Relaxed structures: P42/mnm MoO2(101) on R-3m B6O(01-12)

1 cell of MoO2(101) on 1 of B6O(01-12), with [010] along [01-1-1]; the film is strained by +4.5% and −4.2% in the plane and −0.3% along its normal. The learned potential PET-MAD placed the film on the substrate, for up to three pairs of terminations. DFT then relaxed up to 6 Å on each side of the interface, with the rest of the substrate held and the rest of the film rigid, and the same atoms of each slab alone.

The interface (60 B, 10 Mo and 30 O atoms), relaxed in r2SCAN+rVV10:
100
Lattice="5.1304 0 0 0 5.3727 0 0 0 43.2" pbc="T T F"
B 0.871 2.69 6.86
B 2.248 1.88 7.122
B 2.247 3.498 7.127
O 0.12 0.002 7.433
B 0.741 1.202 7.787
B 0.742 4.173 7.787
B 3.31 2.689 8.222
B 4.955 2.688 8.254
B 2.32 1.252 8.723
B 2.316 4.124 8.726
O 2.938 0 9.178
B 0.782 1.81 9.488
B 0.781 3.564 9.49
B 2.293 2.687 9.738
B 3.664 0 10.47
B 0.052 0.896 10.7
B 0.05 4.478 10.702
O 2.999 2.687 11.053
B 3.636 1.412 11.493
B 3.636 3.961 11.493
B 0.977 0 11.931
B 2.665 0 11.963
B 0.006 1.412 12.401
B 0.006 3.961 12.401
O 0.632 2.686 12.85
B 3.597 0.89 13.191
B 3.597 4.483 13.191
B 5.115 0 13.441
B 1.341 2.686 14.159
B 2.858 1.796 14.409
B 2.858 3.576 14.409
O 0.693 0 14.75
B 1.319 1.275 15.199
B 1.319 4.098 15.199
B 3.791 2.686 15.637
B 0.348 2.686 15.67
B 2.819 1.275 16.107
B 2.819 4.098 16.107
O 3.445 0 16.556
B 1.28 1.796 16.897
B 1.28 3.576 16.897
B 2.797 2.686 17.147
B 4.154 0 17.866
B 0.541 0.89 18.115
B 0.541 4.483 18.115
O 3.507 2.686 18.456
B 4.132 1.412 18.905
B 4.132 3.961 18.905
B 1.473 0 19.343
B 3.161 0 19.376
B 0.502 1.412 19.813
B 0.502 3.961 19.813
O 1.137 2.686 20.262
B 4.09 0.892 20.606
B 4.092 4.48 20.605
B 0.474 0.001 20.842
B 1.838 2.688 21.583
B 3.359 1.786 21.845
B 3.362 3.585 21.843
O 1.179 0.003 22.142
B 1.81 1.254 22.605
B 1.814 4.125 22.598
B 0.824 2.695 23.056
B 4.278 2.685 23.08
B 3.342 1.225 23.568
B 3.348 4.144 23.561
O 3.938 5.37 24.093
B 1.781 3.585 24.249
B 1.763 1.809 24.255
B 3.259 2.686 24.5
O 1.227 1.368 25.516
O 1.314 4.07 25.515
Mo 5.108 0 26.244
Mo 2.615 2.659 26.573
O 3.743 1.173 26.802
O 3.964 3.911 26.898
O 0.925 0.083 27.956
O 1.268 2.798 28.082
Mo 2.353 1.21 28.826
Mo 4.967 3.89 28.859
O 3.853 2.342 29.378
O 3.479 5.026 29.372
O 1.296 1.59 30.422
O 0.908 4.292 30.446
Mo 2.39 0.032 31.03
Mo 4.955 2.715 31.032
O 3.965 1.064 31.75
O 3.374 3.751 31.755
O 1.407 0.041 32.801
O 0.806 2.726 32.803
Mo 5.015 1.045 33.537
Mo 2.33 3.733 33.537
O 3.448 2.138 34.064
O 3.895 4.825 34.067
O 0.906 1.397 35.277
O 1.307 4.083 35.288
Mo 2.541 2.533 35.683
Mo 4.806 5.218 35.685
O 3.514 0.979 36.397
O 3.829 3.664 36.393

The strained slab of P42/mnm MoO2(101) alone (10 Mo and 20 O atoms), relaxed in r2SCAN+rVV10:
30
Lattice="5.1304 0 0 0 5.3727 0 0 0 24" pbc="T T F"
O 1.009 1.634 6.773
O 1.241 4.321 6.772
Mo 5.053 0.261 7.297
Mo 2.327 2.947 7.298
O 3.43 1.128 7.838
O 3.95 3.814 7.839
O 0.829 0.168 9.013
O 1.419 2.854 9.012
Mo 2.409 1.175 9.735
Mo 4.97 3.86 9.737
O 3.911 2.27 10.261
O 3.467 4.957 10.261
O 1.343 1.6 11.354
O 0.905 4.286 11.356
Mo 2.407 0.016 11.912
Mo 4.973 2.698 11.914
O 3.983 1.047 12.633
O 3.391 3.735 12.637
O 1.425 0.025 13.684
O 0.823 2.71 13.685
Mo 5.033 1.028 14.419
Mo 2.348 3.717 14.42
O 3.466 2.122 14.946
O 3.913 4.808 14.949
O 0.923 1.38 16.16
O 1.325 4.066 16.171
Mo 2.558 2.516 16.566
Mo 4.823 5.202 16.567
O 3.532 0.962 17.279
O 3.847 3.647 17.276
